Relaxed structures from a DFT study of one CO2 molecule in hydrogenated amorphous silicon nitride (SiN:H) with 20% H (modelled as Si44N62H26)

They can include metastable forms, forms that only their symmetry keeps from distorting, and reference structures, such as a clean host or a free molecule. Many lattices were held, and may come from another functional. Learned potentials proposed many of the starting structures, and made any amorphous part.

A cell of the film with one added CO2 (1 C, 26 H, 62 N, 2 O and 44 Si atoms), relaxed in r2SCAN+rVV10:
135
Lattice="11.3956 -0.1484 0.1518 -0.1483 11.091 -0.0746 0.1514 -0.0749 10.7624" pbc="T T T"
N 1.528 4.752 0.123
N 7.649 5.661 0.209
Si 8.645 2.443 0.348
N 1.603 10.501 0.348
N 9.852 1.235 0.522
N 5.614 3.977 0.454
Si 3.815 7.262 0.526
N 6.035 10.259 0.463
H 2.608 10.49 0.518
Si 11.04 2.426 0.731
N 9.778 3.678 0.893
Si 6.645 6.905 0.958
N 7.251 1.742 1.055
N 0.704 7.422 1.081
Si 7.567 9.746 1.099
H 3.597 5.963 1.165
Si 0.734 9.269 1.246
N 10.569 9.882 1.321
Si 8.808 5.01 1.444
N 3.284 3.082 1.473
H 3.502 8.35 1.484
Si 1.704 3.881 1.597
N 7.6 8.142 1.686
N 0.71 2.445 1.882
Si 5.986 4.433 2.153
H 5.087 0.242 2.319
N 5.78 6.141 2.271
N 9.611 6.292 2.258
Si -0.046 6.441 2.337
N 8.136 10.819 2.366
N 7.705 4.258 2.576
N 0.617 4.857 2.556
Si 7.233 1.165 2.701
N 5.401 1.089 2.805
Si 9.787 10.367 2.791
Si 4.089 2.275 2.858
N 1.277 9.268 2.864
Si 8.65 7.604 2.997
H 1.691 10.155 3.131
Si 0.953 1.594 3.304
N 5.019 3.672 3.433
N 2.708 1.44 3.537
H 4.887 8.068 3.65
N 9.761 8.815 3.567
N 11.219 0.161 3.719
Si 5.757 6.91 3.838
N 0.17 7.053 3.904
Si 0.014 8.716 3.919
O 6.182 9.875 3.881
N 7.879 2.027 4.098
Si 0.141 4.191 4.102
Si 8.19 3.801 4.182
N 7.451 7.203 4.199
C 5.116 10.13 4.28
H 2.956 0.931 4.388
N 0.428 2.584 4.597
O 4.034 10.313 4.677
N 9.832 4.364 4.782
Si 5.288 4.327 5.025
N 1.442 4.924 4.996
N 4.863 6.043 5.1
H 7.773 6.844 5.096
N 6.998 4.399 5.303
Si 1.018 6.521 5.264
Si 10.866 10.91 5.338
N 0.217 9.467 5.449
N 9.32 0.062 5.457
Si 8.031 1.215 5.645
N 2.338 7.542 5.582
H 1.828 4.463 5.818
H 7.098 10.166 5.75
H 8.858 10.456 6.065
N 6.972 -0.039 6.244
Si 0.577 2.427 6.292
N 4.628 3.399 6.341
Si 3.765 6.762 6.27
Si 1.714 9.029 6.299
H 2.566 10.206 6.324
H 4.976 2.435 6.373
Si 10.162 4.911 6.464
N 0.219 0.767 6.664
N 11.211 6.324 6.685
H 1.975 2.627 6.761
N 7.803 2.46 6.903
H 4.333 -0.003 6.968
Si 7.35 4.147 6.981
N 11.001 3.53 7.142
H 9.712 9.095 7.12
N 8.707 5.159 7.311
N 3.473 5.469 7.407
N 4.173 8.05 7.364
H 5.155 8.236 7.588
N 4.877 0.402 7.731
N 9.29 9.821 7.703
Si 6.296 10.875 7.774
Si 4.489 4.173 7.909
H 8.573 6.005 7.859
N 1.499 8.453 7.938
H 2.383 1.137 7.973
H 11.435 3.855 8.011
Si 0.12 7.363 7.998
Si 10.565 0.047 8.117
H 10.226 2.265 8.155
H 1.489 4.203 8.333
H 3.085 5.898 8.252
N 6.207 4.455 8.352
N 9.716 1.43 8.487
Si 8.139 1.957 8.51
H 10.352 8.009 8.451
N 6.558 9.297 8.529
N 2.502 0.486 8.743
Si 3.074 8.362 8.701
H 8.407 7.617 8.911
Si 8.26 9.089 8.882
N 7.112 0.762 9.098
Si 4.07 0.212 9.214
N 3.677 3.461 9.307
N 0.28 6.263 9.273
N 11.193 10.601 9.458
Si 1.951 3.587 9.558
N 3.999 9.601 9.579
N 8.128 3.156 9.713
H 10.823 5.612 9.674
Si 1.338 0.45 9.935
N 2.857 7.154 9.938
Si 6.946 4.363 9.994
Si 5.59 9.094 9.996
N 0.995 2.21 10.061
N 8.653 9.79 10.392
N 4.794 1.223 10.467
Si 1.414 6.379 10.521
Si 6.441 0.746 10.708
N 5.59 7.495 10.664
Si 10.084 10.605 10.746
Si 4.414 2.91 10.79

A cell of the film with one added CO2 (1 C, 26 H, 62 N, 2 O and 44 Si atoms), relaxed in r2SCAN+rVV10:
135
Lattice="11.4759 -0.229 0.0506 -0.2291 11.1888 0.0693 0.0506 0.0698 11.2441" pbc="T T T"
N 0.985 3.913 0.081
Si 1.26 8.41 0.085
O 6.506 4.338 0.225
H 2.92 1.729 0.294
N 10.519 1.655 0.3
H 9.394 5.026 0.283
Si 6.809 8.447 0.343
N 8.269 9.402 0.344
N 1.1 6.76 0.524
H 0.16 9.233 0.626
N 5.54 9.63 0.551
N 2.8 8.948 0.704
N 9.801 4.234 0.794
C 6.586 3.598 1.129
N 2.61 1.898 1.248
H 6.147 6.564 1.43
Si 1.511 3.21 1.542
N 6.618 7.426 1.688
H 5.054 1.126 1.792
Si 10.387 1.218 1.923
O 6.62 2.84 2.016
Si 8.785 9.709 2.031
Si 1.224 6.255 2.158
N 4.644 0.328 2.284
Si 5.48 10.112 2.264
N 10.27 10.65 2.338
N 1.961 4.677 2.374
Si 9.875 4.854 2.405
Si 2.826 8.972 2.443
Si 2.934 0.744 2.497
H 9.081 1.587 2.514
N 0.202 2.401 2.499
N 8.271 5.569 2.711
N 11.064 6.125 2.751
N 9.064 8.194 2.775
N 1.808 10.407 2.796
H 4.863 6.275 2.92
Si 7.719 7.166 2.931
N 7.188 10.188 2.875
N 2.197 7.434 2.978
H 2.699 4.639 3.075
N 4.483 8.938 3.086
Si 0.132 10.422 3.444
Si 10.308 7.398 3.669
N 2.45 1.812 3.804
Si 5.137 7.438 3.797
Si 0.771 2.03 4.042
N 9.719 3.975 3.955
H 4.691 0.744 4.269
Si 8.517 5.153 4.34
H 7.152 1.664 4.408
N 6.776 7.342 4.425
N 11.169 8.721 4.367
N 0.355 0.446 4.637
Si 2.536 7.224 4.632
Si 7.413 10.595 4.602
N 6.822 0.829 4.885
N 9.48 6.517 4.906
N 9.207 -0.082 4.981
H 9.711 10.41 5.069
N 4.361 0.778 5.235
H 5.406 4.819 5.2
H 7.39 4.768 5.16
N 4.159 7.069 5.152
N 0.449 3.246 5.255
N 1.745 5.861 5.315
Si 3.035 1.728 5.399
N 2.06 8.704 5.361
Si 10.265 3.565 5.529
N 3.262 3.389 5.81
Si 1.756 4.217 5.832
Si 0.453 8.803 5.891
H 2.748 9.062 6.017
N 6.99 9.542 5.966
N 8.907 2.636 6.101
Si 7.089 7.831 6.127
Si 5.716 1.106 6.17
Si 9.188 0.966 6.345
Si 4.81 4.005 6.274
Si 0.558 0.375 6.368
Si 9.9 6.408 6.545
N 5.97 2.768 6.638
N 2.016 1.175 6.651
Si 4.329 6.794 6.832
N -0.043 7.395 6.793
N 10.311 4.732 6.889
Si 1.384 6.465 6.895
Si 7.612 3.284 7.116
H 7.497 4.749 7.127
N 8.438 7.155 7.075
N 0.342 9.974 7.088
N 10.687 0.853 7.177
N 5.783 7.55 7.348
N 5.487 -0.013 7.521
N 7.946 0.614 7.457
N 1.414 4.758 7.543
N 4.31 5.157 7.478
N 2.789 7.309 7.494
Si 6.793 10.376 7.492
H 2.237 1.46 7.601
H 8.21 7.16 8.069
Si 11.187 4.244 8.358
Si 2.978 4.789 8.543
H 4.345 1.96 8.701
N 7.962 2.911 8.766
Si 0.212 9.717 8.818
Si 10.776 1.033 8.884
N 7.167 9.451 8.908
Si 5.034 0.704 9.044
Si 5.961 8.14 8.976
Si 7.909 1.247 9.081
H 3.102 3.445 9.115
N 10.911 2.737 9.185
Si 2.807 7.641 9.156
N 0.589 0.183 9.317
N 10.111 8.954 9.389
H 7.649 3.573 9.469
H 10.043 7.942 9.521
N 9.289 0.354 9.633
N 4.317 8.39 9.591
N 1.42 8.645 9.589
N 11.187 5.235 9.703
N 2.598 5.968 9.735
H 2.763 11.105 9.835
Si 8.713 9.838 9.901
N 6.487 0.937 9.974
N 3.73 11.056 10.164
H 0.751 0.283 10.323
N 6.772 7.366 10.276
Si 1.118 5.578 10.608
H 6.432 6.461 10.595
H 6.533 0.261 10.743
Si 10.891 3.334 10.9
Si 4.113 9.549 10.909
H 9.888 1.194 10.989

A cell of the film with one added CO2 (1 C, 26 H, 62 N, 2 O and 44 Si atoms), relaxed in r2SCAN+rVV10:
135
Lattice="11.4759 -0.229 0.0506 -0.2291 11.1888 0.0693 0.0506 0.0698 11.2441" pbc="T T T"
N 0.898 3.965 0.115
Si 1.268 8.435 0.083
N 10.54 1.555 0.314
H 2.878 1.732 0.289
Si 6.819 8.461 0.339
N 8.276 9.421 0.343
N 1.114 6.786 0.518
N 5.548 9.643 0.544
H 0.17 9.263 0.62
H 8.775 4.034 0.676
N 2.809 8.968 0.707
N 9.779 4.14 0.83
N 2.512 1.864 1.227
H 6.128 6.583 1.429
Si 1.475 3.219 1.55
H 4.987 1.098 1.648
N 6.621 7.434 1.679
Si 10.377 1.199 1.956
Si 8.783 9.706 2.035
Si 1.239 6.265 2.145
N 4.624 0.343 2.238
Si 5.479 10.126 2.256
N 1.968 4.68 2.364
Si 9.881 4.873 2.389
Si 2.829 8.981 2.446
N 10.261 10.644 2.37
Si 2.906 0.744 2.483
H 9.049 1.587 2.493
N 0.178 2.401 2.52
N 8.273 5.559 2.705
N 11.072 6.128 2.725
N 9.062 8.189 2.769
N 1.802 10.404 2.803
H 4.857 6.299 2.914
Si 7.719 7.156 2.921
N 7.188 10.194 2.872
N 2.204 7.439 2.979
H 2.694 4.633 3.075
N 4.487 8.958 3.09
Si 0.133 10.419 3.456
Si 10.312 7.398 3.66
N 2.447 1.815 3.795
Si 5.137 7.454 3.801
N 9.741 3.994 3.956
Si 0.77 2.031 4.051
H 4.707 0.787 4.242
Si 8.531 5.154 4.337
N 6.778 7.344 4.418
N 11.172 8.717 4.366
H 7.308 1.685 4.528
N 0.359 0.447 4.648
Si 2.534 7.23 4.638
Si 7.416 10.606 4.598
N 6.828 0.851 4.861
N 9.486 6.523 4.899
N 9.21 -0.07 4.986
H 9.711 10.419 5.068
N 4.371 0.778 5.208
H 5.418 4.838 5.209
H 7.401 4.774 5.157
N 4.16 7.078 5.155
N 0.46 3.248 5.26
N 1.746 5.866 5.32
Si 3.046 1.73 5.385
N 2.063 8.715 5.363
Si 10.277 3.577 5.525
N 3.276 3.393 5.793
Si 1.767 4.22 5.831
Si 0.455 8.809 5.891
H 2.752 9.071 6.018
N 6.989 9.549 5.955
Si 5.721 1.116 6.149
N 8.91 2.641 6.072
Si 7.091 7.836 6.12
Si 9.205 0.98 6.348
Si 4.816 4.013 6.272
Si 0.57 0.387 6.375
Si 9.904 6.416 6.542
N 2.039 1.173 6.646
N 5.98 2.775 6.625
Si 4.329 6.796 6.836
N -0.041 7.404 6.782
N 10.312 4.737 6.888
Si 1.375 6.462 6.908
Si 7.622 3.29 7.094
H 7.51 4.755 7.125
N 8.441 7.165 7.067
N 0.334 9.985 7.087
N 10.707 0.896 7.182
N 5.785 7.556 7.345
N 7.952 0.626 7.448
N 5.491 0 7.505
N 1.424 4.747 7.534
N 4.315 5.156 7.485
N 2.787 7.305 7.501
Si 6.797 10.388 7.479
H 2.259 1.474 7.592
H 8.219 7.176 8.063
Si 11.188 4.298 8.374
Si 2.971 4.79 8.543
H 4.355 1.971 8.684
N 7.975 2.907 8.738
Si 0.219 9.733 8.818
Si 10.781 1.067 8.887
N 7.17 9.47 8.898
Si 5.038 0.714 9.028
Si 5.966 8.154 8.969
Si 7.915 1.253 9.073
H 3.079 3.435 9.093
N 10.885 2.788 9.233
Si 2.812 7.638 9.164
N 0.594 0.209 9.311
H 7.921 3.648 9.425
N 10.123 8.962 9.393
H 10.072 7.949 9.544
N 9.295 0.362 9.622
N 11.243 5.424 9.582
N 4.324 8.395 9.592
N 1.438 8.671 9.589
N 2.62 5.959 9.754
H 2.772 11.108 9.82
Si 8.721 9.842 9.894
N 6.491 0.949 9.965
N 3.739 11.066 10.152
H 0.772 0.307 10.314
N 6.796 7.394 10.264
Si 1.08 5.622 10.582
H 6.52 6.47 10.579
H 6.535 0.253 10.718
Si 4.118 9.559 10.903
H 9.944 1.059 10.991
Si 10.86 3.234 10.976
O 4.673 3.359 11.183
C 5.719 3.867 11.191
O 6.756 4.415 11.219

A cell of the film with one added CO2 (1 C, 26 H, 62 N, 2 O and 44 Si atoms), relaxed in r2SCAN+rVV10:
135
Lattice="11.0636 -0.2972 -0.3035 -0.2843 11.68 0.162 -0.305 0.1654 11.3436" pbc="T T T"
N 9.338 0.93 0.164
Si 2.919 8.096 0.374
N 4.599 8.723 0.385
N 6.302 4.747 0.589
N 1.021 0.403 0.706
N 1.389 5.241 0.723
N 6.461 0.118 0.812
Si 4.859 1.004 0.916
N 10.387 3.433 0.99
Si 0.959 3.625 0.988
Si 1.727 10.704 1.01
Si 6.759 3.103 1.128
H 9.919 4.326 1.073
H 5.552 5.14 1.164
Si 10.508 8.125 1.226
H 9.155 8.662 1.429
Si 9.582 2.041 1.471
N 3.328 11.519 1.468
H 7.067 9.118 1.656
H 8.981 10.578 1.831
N 2.35 7.455 1.975
N 0.554 9.684 1.995
N 5.495 2.284 2.055
N 1.939 2.717 2.117
N 8.168 2.757 2.128
N 10.633 6.642 2.094
Si 4.938 8.765 2.114
Si 1.145 6.184 2.155
Si 1.192 1.163 2.296
N 6.456 9.418 2.432
H 7.709 5.393 2.524
Si 6.793 11.115 2.477
N 8.457 11.127 2.511
N 10.692 1.229 2.579
H 4.968 7.355 2.595
H 3.761 4.288 3.2
N 3.707 9.499 3.185
Si 3.267 11.201 3.151
N 8.377 5.224 3.281
H 7.835 8.211 3.259
Si 2.413 3.718 3.435
Si 9.503 6.5 3.445
Si 9.822 0.103 3.489
N 1.276 5.054 3.509
N 1.589 11.557 3.484
Si 2.639 8.178 3.567
Si 0.599 10.143 3.638
Si 5.828 1.742 3.702
Si 8.469 3.553 3.71
N 6.747 0.254 3.786
N 4.275 0.753 3.841
N 8.678 7.954 3.783
N 10.29 10.345 4.15
H 3.259 7.147 4.424
N 1.243 8.763 4.443
N 7.213 2.796 4.592
N 10.03 3.465 4.585
N 10.552 6.231 4.77
Si 9.14 9.225 4.819
N 9.223 0.789 4.945
N 2.37 2.751 4.87
Si 0.225 5.01 4.93
Si 3.57 1.53 5.13
Si 7.683 -0.005 5.239
H 4.863 3.478 5.28
N 5.022 2.47 5.369
H 6.919 9.405 5.358
N 7.747 9.998 5.434
O 5.38 5.544 5.572
Si 9.979 2.15 5.745
Si 0.31 7.915 5.667
C 5.443 6.671 5.869
N 10.132 8.597 6.063
Si 6.611 2.358 6.166
O 5.528 7.8 6.164
N 1.264 4.842 6.31
Si 1.838 3.248 6.444
N 3.288 0.628 6.549
H -0.099 11.543 6.473
N 6.859 0.633 6.655
H 2.567 11.389 6.697
H 9.027 2.455 6.846
N 0.47 2.287 6.873
N 1.383 7.51 6.894
H 1.817 9.994 6.854
H 6.794 3.308 7.265
N 3.268 3.179 7.469
Si 10.153 9.564 7.488
N -0.252 11.427 7.474
Si 1.566 5.977 7.561
H 7.857 9.171 7.65
Si 1.698 8.899 7.828
Si 3.526 1.504 7.985
N 3.276 5.987 8.033
Si 0.549 1.143 8.184
N 8.605 9.513 8.247
H 4.754 9.719 8.223
Si 6.32 0.061 8.329
N 5.159 1.384 8.648
Si 3.697 4.429 8.585
N 3.171 8.719 8.644
H 9.511 1.072 8.75
N 0.309 9.175 8.797
N 5.431 10.096 8.89
N 2.124 1.332 9.023
N 0.681 5.756 9.049
N 10.466 1.11 9.123
H -0.21 6.248 9.081
Si 3.65 7.173 9.231
N 5.278 4.251 9.251
H 3.16 9.439 9.379
N 7.595 0.028 9.534
N 5.293 7.15 9.788
Si 8.219 10.155 9.78
Si 5.335 2.617 9.906
N 2.676 4.216 9.932
H 7.448 5.66 9.891
H 0.137 2.929 10.222
Si 6.018 5.537 10.237
Si 2.381 2.544 10.314
Si 5.535 8.882 10.321
Si 0.034 9.415 10.43
Si 1.699 5.542 10.463
N 9.832 10.354 10.455
N 2.636 6.968 10.611
Si 10.402 0.358 10.704
H 10.566 6.837 10.747
N 7.181 9.134 10.759
N 3.975 2.131 10.934
N 6.724 2.507 10.886
N 10.365 7.813 10.926
Si 7.39 0.902 11.029
N 0.843 2.878 10.963
H 7.678 8.314 11.109
N 1.644 9.677 11.139

A cell of the film with one added CO2 (1 C, 26 H, 62 N, 2 O and 44 Si atoms), relaxed in r2SCAN+rVV10:
135
Lattice="11.0636 -0.2972 -0.3035 -0.2843 11.68 0.162 -0.305 0.1654 11.3436" pbc="T T T"
N 9.339 0.924 0.168
Si 2.917 8.105 0.375
N 4.598 8.737 0.382
N 6.295 4.748 0.588
N 1.018 0.417 0.703
N 1.408 5.245 0.737
N 6.469 0.121 0.807
Si 4.87 1.004 0.909
N 10.39 3.431 0.964
Si 0.968 3.631 0.986
Si 1.727 10.716 1.01
Si 6.765 3.109 1.123
H 9.929 4.326 1.065
H 5.529 5.124 1.154
Si 10.513 8.122 1.211
H 9.156 8.654 1.403
Si 9.586 2.046 1.466
N 3.329 11.533 1.468
H 7.072 9.117 1.662
H 8.986 10.566 1.844
N 5.502 2.286 2.049
N 2.352 7.47 1.98
N 0.547 9.692 1.988
N 1.94 2.724 2.125
N 8.175 2.767 2.125
N 10.638 6.643 2.085
Si 4.937 8.774 2.111
Si 1.153 6.193 2.159
Si 1.192 1.172 2.296
N 6.457 9.424 2.431
Si 6.799 11.118 2.473
N 8.462 11.125 2.517
N 10.692 1.239 2.579
H 7.681 5.416 2.562
H 4.963 7.365 2.585
H 3.759 4.294 3.213
N 3.711 9.513 3.185
Si 3.27 11.213 3.15
N 8.376 5.235 3.292
H 7.834 8.213 3.259
Si 2.407 3.727 3.443
Si 9.508 6.511 3.432
Si 9.826 0.11 3.49
N 1.274 5.062 3.515
N 1.59 11.563 3.479
Si 2.652 8.185 3.576
Si 0.6 10.148 3.633
Si 5.828 1.749 3.695
Si 8.471 3.561 3.707
N 6.747 0.261 3.78
N 4.273 0.769 3.845
N 8.696 7.971 3.76
N 10.299 10.357 4.156
H 3.282 7.167 4.438
N 1.245 8.771 4.44
N 7.207 2.81 4.588
N 10.026 3.473 4.588
N 10.55 6.245 4.763
Si 9.144 9.233 4.811
N 9.22 0.796 4.944
N 2.365 2.765 4.881
Si 0.221 5.021 4.934
Si 3.567 1.545 5.135
Si 7.682 -0.002 5.232
H 4.853 3.494 5.284
H 6.919 9.404 5.314
N 5.018 2.488 5.38
N 7.742 9.998 5.426
Si 9.976 2.158 5.75
Si 0.314 7.924 5.665
N 10.128 8.6 6.062
Si 6.612 2.363 6.164
N 1.248 4.855 6.319
Si 1.833 3.266 6.456
H -0.104 11.567 6.473
N 3.289 0.642 6.553
N 6.858 0.639 6.647
O 7.211 6.899 6.653
H 2.555 11.409 6.705
H 9.018 2.457 6.847
H 1.823 9.999 6.842
N 0.465 2.301 6.884
N 1.383 7.518 6.893
C 8.078 6.223 7.048
H 6.806 3.318 7.258
N 3.262 3.2 7.483
O 8.928 5.53 7.453
Si 10.158 9.577 7.484
N -0.253 11.444 7.475
Si 1.555 5.987 7.574
H 7.858 9.206 7.626
Si 1.702 8.907 7.822
Si 3.53 1.521 7.987
N 3.26 5.995 8.05
Si 0.555 1.154 8.191
N 8.607 9.519 8.238
H 4.73 9.745 8.238
Si 6.321 0.07 8.325
N 5.171 1.402 8.634
Si 3.71 4.447 8.599
N 3.172 8.734 8.645
H 9.52 1.12 8.77
N 0.319 9.2 8.789
N 5.428 10.11 8.889
N 2.133 1.346 9.027
N 10.476 1.12 9.14
H -0.308 5.725 9.054
N 0.707 5.74 9.065
N 5.31 4.262 9.232
Si 3.646 7.184 9.232
H 3.14 9.443 9.39
N 7.601 0.036 9.526
N 5.289 7.16 9.794
Si 8.218 10.158 9.771
Si 5.356 2.629 9.897
H 7.452 5.691 9.917
N 2.753 4.231 9.99
Si 6.017 5.551 10.24
Si 2.411 2.56 10.321
H 0.128 2.816 10.251
Si 5.531 8.891 10.321
Si 0.042 9.419 10.423
N 9.831 10.351 10.449
Si 1.722 5.533 10.477
N 2.628 6.982 10.608
Si 10.394 0.342 10.711
H 10.576 6.845 10.688
N 7.179 9.141 10.75
N 4.003 2.122 10.924
N 6.741 2.513 10.882
N 0.877 2.914 10.949
N 10.384 7.813 10.914
Si 7.395 0.904 11.024
H 7.676 8.324 11.109
N 1.648 9.691 11.138

A cell of the film with one added CO2 (1 C, 26 H, 62 N, 2 O and 44 Si atoms), relaxed in r2SCAN+rVV10:
135
Lattice="11.0636 -0.2972 -0.3035 -0.2843 11.68 0.162 -0.305 0.1654 11.3436" pbc="T T T"
N 9.365 0.915 0.168
Si 2.946 8.079 0.378
N 4.627 8.706 0.389
N 6.325 4.73 0.596
N 1.049 0.386 0.71
N 1.417 5.224 0.727
N 6.487 0.101 0.816
Si 4.886 0.987 0.92
N 10.414 3.417 0.993
Si 0.985 3.608 0.993
Si 1.755 10.687 1.014
Si 6.786 3.087 1.133
H 9.947 4.31 1.083
H 5.571 5.118 1.168
Si 10.536 8.108 1.231
H 9.183 8.645 1.434
Si 9.609 2.025 1.475
N 3.355 11.502 1.473
H 7.094 9.1 1.661
H 9.008 10.561 1.834
N 2.376 7.44 1.979
N 0.583 9.666 1.999
N 5.522 2.266 2.06
N 1.965 2.7 2.121
N 8.195 2.74 2.132
N 10.661 6.625 2.098
Si 4.965 8.748 2.118
Si 1.173 6.166 2.159
Si 1.219 1.146 2.3
N 6.483 9.401 2.436
H 7.734 5.377 2.531
Si 6.82 11.097 2.481
N 8.483 11.11 2.514
N 10.719 1.212 2.583
H 4.994 7.338 2.599
H 3.788 4.27 3.2
N 3.733 9.482 3.189
Si 3.294 11.184 3.156
N 8.404 5.206 3.286
H 7.861 8.192 3.264
Si 2.44 3.701 3.438
Si 9.53 6.483 3.449
Si 9.848 0.085 3.493
N 1.304 5.037 3.513
N 1.616 11.54 3.489
Si 2.666 8.161 3.571
Si 0.625 10.126 3.642
Si 5.856 1.725 3.706
Si 8.496 3.536 3.714
N 6.775 0.237 3.79
N 4.302 0.735 3.846
N 8.705 7.936 3.787
N 10.316 10.327 4.154
H 3.284 7.13 4.428
N 1.269 8.746 4.448
N 7.241 2.779 4.597
N 10.057 3.448 4.589
N 10.58 6.214 4.774
Si 9.166 9.208 4.823
N 9.25 0.771 4.949
N 2.398 2.735 4.873
Si 0.253 4.993 4.935
Si 3.599 1.514 5.135
Si 7.71 -0.023 5.243
H 4.891 3.462 5.285
N 5.05 2.454 5.373
H 6.945 9.387 5.364
N 7.773 9.98 5.438
O 5.359 5.532 5.526
Si 10.007 2.132 5.749
Si 0.337 7.898 5.671
C 5.448 6.652 5.843
N 10.159 8.579 6.067
Si 6.638 2.341 6.17
O 5.561 7.774 6.153
N 1.292 4.825 6.315
Si 1.866 3.231 6.448
H -0.068 11.524 6.476
N 3.316 0.612 6.553
N 6.886 0.616 6.659
H 2.599 11.371 6.7
N 0.497 2.269 6.876
H 9.054 2.436 6.85
N 1.411 7.493 6.898
H 1.846 9.977 6.858
H 6.821 3.291 7.27
N 3.295 3.162 7.473
Si 10.179 9.547 7.492
N -0.225 11.409 7.478
Si 1.594 5.961 7.566
H 7.884 9.149 7.658
Si 1.725 8.882 7.833
Si 3.553 1.486 7.99
N 3.305 5.97 8.036
Si 0.576 1.126 8.187
H 4.784 9.701 8.226
Si 6.347 0.044 8.334
N 8.631 9.499 8.251
Si 3.723 4.411 8.589
N 3.198 8.702 8.648
N 5.186 1.367 8.653
H 9.538 1.053 8.752
N 0.336 9.158 8.801
N 5.458 10.079 8.895
N 2.151 1.315 9.027
N 10.492 1.093 9.125
N 0.708 5.743 9.053
H -0.174 6.252 9.086
Si 3.678 7.156 9.235
N 5.303 4.234 9.257
H 3.187 9.422 9.383
N 7.622 0.012 9.539
N 5.321 7.133 9.793
Si 8.246 10.139 9.784
Si 5.361 2.6 9.911
N 2.699 4.198 9.934
H 7.475 5.639 9.9
H 0.165 2.921 10.224
Si 6.044 5.519 10.244
Si 2.406 2.526 10.319
Si 5.563 8.865 10.325
Si 0.061 9.399 10.434
Si 1.726 5.526 10.466
N 9.86 10.339 10.459
N 2.664 6.951 10.616
Si 10.43 0.343 10.707
H 10.586 6.82 10.75
N 7.209 9.117 10.763
N 4.001 2.115 10.939
N 6.75 2.49 10.891
N 10.393 7.797 10.93
Si 7.417 0.886 11.033
N 0.867 2.859 10.967
H 7.706 8.296 11.112
N 1.672 9.66 11.143

A cell of the film with one added CO2 (1 C, 26 H, 62 N, 2 O and 44 Si atoms), relaxed in r2SCAN+rVV10:
135
Lattice="11.0636 -0.2972 -0.3035 -0.2843 11.68 0.162 -0.305 0.1654 11.3436" pbc="T T T"
N 9.344 0.95 0.159
Si 2.923 8.092 0.379
N 4.599 8.73 0.387
N 6.285 4.746 0.607
N 1.028 0.399 0.709
N 1.388 5.234 0.715
N 6.459 0.119 0.808
H 9.895 4.249 0.797
Si 4.853 1.004 0.915
Si 0.97 3.617 0.999
Si 1.73 10.698 1.012
Si 6.751 3.1 1.135
N 10.423 3.444 1.11
H 5.543 5.139 1.193
Si 10.511 8.123 1.228
H 9.159 8.661 1.426
Si 9.589 2.038 1.486
N 3.329 11.515 1.471
H 7.078 9.105 1.677
H 8.981 10.576 1.819
N 2.353 7.448 1.977
N 0.561 9.678 1.995
N 5.487 2.279 2.058
N 1.947 2.709 2.122
N 8.161 2.747 2.124
N 10.64 6.641 2.091
Si 4.94 8.762 2.115
Si 1.145 6.175 2.156
Si 1.198 1.155 2.301
N 6.457 9.418 2.438
H 7.725 5.384 2.508
Si 6.794 11.113 2.469
N 8.458 11.128 2.498
N 10.698 1.217 2.586
H 4.972 7.351 2.583
H 3.772 4.274 3.209
N 3.71 9.494 3.187
Si 3.271 11.193 3.154
N 8.38 5.219 3.277
H 7.831 8.185 3.263
Si 2.418 3.714 3.44
Si 9.508 6.49 3.439
Si 9.823 0.088 3.485
N 1.295 5.055 3.519
N 1.594 11.551 3.491
Si 2.649 8.165 3.574
Si 0.604 10.134 3.639
Si 5.83 1.735 3.698
Si 8.475 3.553 3.703
N 6.75 0.249 3.782
N 4.279 0.745 3.847
N 8.688 7.946 3.772
N 10.29 10.333 4.145
H 3.284 7.148 4.435
N 1.249 8.757 4.445
N 7.216 2.795 4.589
N 10.034 3.456 4.584
N 10.562 6.227 4.761
Si 9.14 9.212 4.814
N 9.223 0.773 4.943
N 2.371 2.746 4.873
Si 0.229 5.005 4.932
Si 3.571 1.525 5.132
Si 7.682 -0.017 5.235
H 6.905 9.409 5.242
H 4.857 3.476 5.277
N 5.023 2.471 5.37
N 7.733 9.979 5.419
Si 9.984 2.135 5.733
Si 0.31 7.909 5.664
N 10.132 8.591 6.061
Si 6.616 2.35 6.16
N 1.261 4.836 6.323
Si 1.84 3.243 6.447
H -0.076 11.522 6.459
N 3.296 0.624 6.553
N 6.858 0.628 6.652
H 2.576 11.384 6.701
H 9.021 2.422 6.832
N 0.469 2.281 6.873
N 1.384 7.513 6.893
H 1.818 9.996 6.852
H 6.785 3.297 7.265
O 8.859 5.277 7.446
N 3.276 3.175 7.464
Si 10.155 9.559 7.484
N -0.238 11.414 7.46
Si 1.578 5.983 7.558
H 7.864 9.17 7.653
Si 1.699 8.901 7.825
Si 3.531 1.502 7.987
N 3.288 5.989 8.024
Si 0.553 1.128 8.176
N 8.608 9.528 8.244
H 4.723 9.746 8.248
Si 6.321 0.065 8.335
C 9.004 4.538 8.341
Si 3.695 4.432 8.577
N 3.168 8.722 8.647
N 5.162 1.39 8.653
H 9.52 1.077 8.753
N 0.308 9.167 8.798
N 5.424 10.106 8.898
N 2.126 1.325 9.017
N 10.478 1.078 9.115
N 0.672 5.821 9.054
H -0.015 6.577 9.101
O 9.123 3.801 9.241
Si 3.653 7.174 9.225
N 5.267 4.26 9.269
H 3.135 9.427 9.397
N 7.599 0.035 9.536
N 5.288 7.16 9.797
Si 8.223 10.161 9.781
Si 5.324 2.622 9.915
N 2.635 4.21 9.896
H 7.426 5.701 9.941
H 0.126 2.962 10.223
Si 2.363 2.539 10.306
Si 5.996 5.55 10.26
Si 5.532 8.89 10.327
Si 0.032 9.415 10.434
Si 1.698 5.552 10.457
N 9.831 10.352 10.469
N 2.646 6.967 10.613
Si 10.409 0.362 10.706
H 10.576 6.831 10.763
N 7.181 9.139 10.754
N 3.959 2.139 10.937
N 6.71 2.509 10.895
N 10.362 7.808 10.924
Si 7.393 0.911 11.03
N 0.825 2.87 10.965
H 7.678 8.319 11.105
N 1.645 9.672 11.138
